Relaxed structures: Ba2SbH

In Ba2SbH, a fraction x of the Sb atoms was replaced by As. Every composition used one cell of 16 atoms with 4 of these sites, and the atoms and the lattice relaxed.

Ba2SbH (P4/nmm), relaxed in HSE06 (VASP):
{"group": "P4/nmm", "origin": 2, "cell": {"a": 5.138, "c": 9.701}, "sites": [["Ba", "2a", 0.25, 0.75, 0], ["Ba", "2c", 0.25, 0.25, 0.3572], ["H", "2c", 0.25, 0.25, 0.0855], ["Sb", "2c", 0.25, 0.25, 0.7283]]}

Ba2SbH (P4/nmm), relaxed in r2SCAN (VASP):
{"group": "P4/nmm", "origin": 2, "cell": {"a": 5.147, "c": 9.738}, "sites": [["Ba", "2a", 0.25, 0.75, 0], ["Ba", "2c", 0.25, 0.25, 0.6426], ["H", "2c", 0.25, 0.25, 0.9144], ["Sb", "2c", 0.25, 0.25, 0.2725]]}

Ba8Sb3AsH4 (I4mm), relaxed in PBEsol (VASP):
{"group": "I4mm", "cell": {"a": 7.098, "c": 18.975}, "sites": [["As", "2a", 0, 0, 0.1168], ["Ba", "2a", 0, 0, 0.4283], ["Ba", "2a", 0, 0, 0.9331], ["Ba", "4b", 0, 0.5, 0.0715], ["Ba", "8c", 0.248, 0.248, 0.2484], ["H", "2a", 0, 0, 0.2924], ["H", "2a", 0, 0, 0.7933], ["H", "4b", 0, 0.5, 0.2073], ["Sb", "2a", 0, 0, 0.6134], ["Sb", "4b", 0, 0.5, 0.3858]]}

Ba8Sb3AsH4 (I4mm), relaxed in r2SCAN (VASP):
{"group": "I4mm", "cell": {"a": 7.224, "c": 19.259}, "sites": [["As", "2a", 0, 0, 0.1164], ["Ba", "2a", 0, 0, 0.4283], ["Ba", "2a", 0, 0, 0.9332], ["Ba", "4b", 0, 0.5, 0.0714], ["Ba", "8c", 0.2482, 0.2482, 0.2484], ["H", "2a", 0, 0, 0.2926], ["H", "2a", 0, 0, 0.7936], ["H", "4b", 0, 0.5, 0.2068], ["Sb", "2a", 0, 0, 0.6129], ["Sb", "4b", 0, 0.5, 0.3865]]}

Ba4SbAsH2 (Imma), relaxed in PBEsol (VASP):
{"group": "Imma", "cell": {"a": 7.039, "b": 7.053, "c": 18.757}, "sites": [["As", "4e", 0, 0.25, 0.1162], ["Ba", "4e", 0, 0.25, 0.4281], ["Ba", "4e", 0, 0.25, 0.9329], ["Ba", "8g", 0.25, 0.0037, 0.25], ["H", "4e", 0, 0.25, 0.2925], ["H", "4e", 0, 0.25, 0.7938], ["Sb", "4e", 0, 0.25, 0.6134]]}

Ba4SbAsH2 (Imma), relaxed in r2SCAN (VASP):
{"group": "Imma", "cell": {"a": 7.163, "b": 7.176, "c": 19.033}, "sites": [["As", "4e", 0, 0.25, 0.3843], ["Ba", "4e", 0, 0.25, 0.0719], ["Ba", "4e", 0, 0.25, 0.5669], ["Ba", "8g", 0.25, 0.0034, 0.25], ["H", "4e", 0, 0.25, 0.2071], ["H", "4e", 0, 0.25, 0.7057], ["Sb", "4e", 0, 0.25, 0.8872]]}

Ba8SbAs3H4 (I4mm), relaxed in PBEsol (VASP):
{"group": "I4mm", "cell": {"a": 6.988, "c": 18.539}, "sites": [["As", "2a", 0, 0, 0.3843], ["As", "4b", 0, 0.5, 0.1153], ["Ba", "2a", 0, 0, 0.072], ["Ba", "2a", 0, 0, 0.5673], ["Ba", "4b", 0, 0.5, 0.4327], ["Ba", "8c", 0.2483, 0.2483, 0.2483], ["H", "2a", 0, 0, 0.2074], ["H", "2a", 0, 0, 0.7058], ["H", "4b", 0, 0.5, 0.2938], ["Sb", "2a", 0, 0, 0.8864]]}

Ba8SbAs3H4 (I4mm), relaxed in r2SCAN (VASP):
{"group": "I4mm", "cell": {"a": 7.108, "c": 18.802}, "sites": [["As", "2a", 0, 0, 0.3849], ["As", "4b", 0, 0.5, 0.1148], ["Ba", "2a", 0, 0, 0.072], ["Ba", "2a", 0, 0, 0.567], ["Ba", "4b", 0, 0.5, 0.4328], ["Ba", "8c", 0.2485, 0.2485, 0.2483], ["H", "2a", 0, 0, 0.207], ["H", "2a", 0, 0, 0.7052], ["H", "4b", 0, 0.5, 0.294], ["Sb", "2a", 0, 0, 0.8871]]}

Ba2AsH (P4/nmm), relaxed in PBEsol (VASP):
{"group": "P4/nmm", "origin": 2, "cell": {"a": 4.899, "c": 9.157}, "sites": [["As", "2c", 0.25, 0.25, 0.2698], ["Ba", "2a", 0.25, 0.75, 0], ["Ba", "2c", 0.25, 0.25, 0.6351], ["H", "2c", 0.25, 0.25, 0.912]]}

Ba2AsH (P4/nmm), relaxed in r2SCAN (VASP):
{"group": "P4/nmm", "origin": 2, "cell": {"a": 4.982, "c": 9.283}, "sites": [["As", "2c", 0.25, 0.25, 0.271], ["Ba", "2a", 0.25, 0.75, 0], ["Ba", "2c", 0.25, 0.25, 0.6348], ["H", "2c", 0.25, 0.25, 0.9112]]}
